Relaxed crystal structures

GeSeS (Pmmn), relaxed in r2SCAN+rVV10:
{"group": "Pmmn", "origin": 1, "cell": {"a": 3.528, "b": 3.633, "c": 11.169}, "sites": [["Ge", "2a", 0, 0, 0.2413], ["Se", "2b", 0, 0.5, 0.3774], ["S", "2b", 0, 0.5, 0.884]]}

MgGe2Se2 (P-3m1), relaxed in r2SCAN+rVV10:
{"group": "P-3m1", "cell": {"a": 4.075, "c": 8.164}, "sites": [["Mg", "1a", 0, 0, 0], ["Se", "2d", "1/3", "2/3", 0.1648], ["Ge", "2d", "1/3", "2/3", 0.4547]]}

CaGeSe2 (P21/m), relaxed in r2SCAN:
{"group": "P2_1/m", "cell": {"a": 7.805, "b": 4.345, "c": 7.585, "beta": 112.88}, "sites": [["Ca", "2e", 0.7478, 0.25, 0.4637], ["Ge", "2e", 0.0846, 0.25, 0.0103], ["Se", "2e", 0.3336, 0.25, 0.3125], ["Se", "2e", 0.1545, 0.25, 0.7344]]}

Na2GeSe2 (P21/m), relaxed in r2SCAN:
{"group": "P2_1/m", "cell": {"a": 8.303, "b": 4.345, "c": 7.607, "beta": 88.9}, "sites": [["Na", "2e", 0.4772, 0.25, 0.8342], ["Na", "2e", 0.8394, 0.25, 0.573], ["Ge", "2e", 0.0773, 0.25, 0.9741], ["Se", "2e", 0.2939, 0.25, 0.1788], ["Se", "2e", 0.1754, 0.25, 0.6809]]}
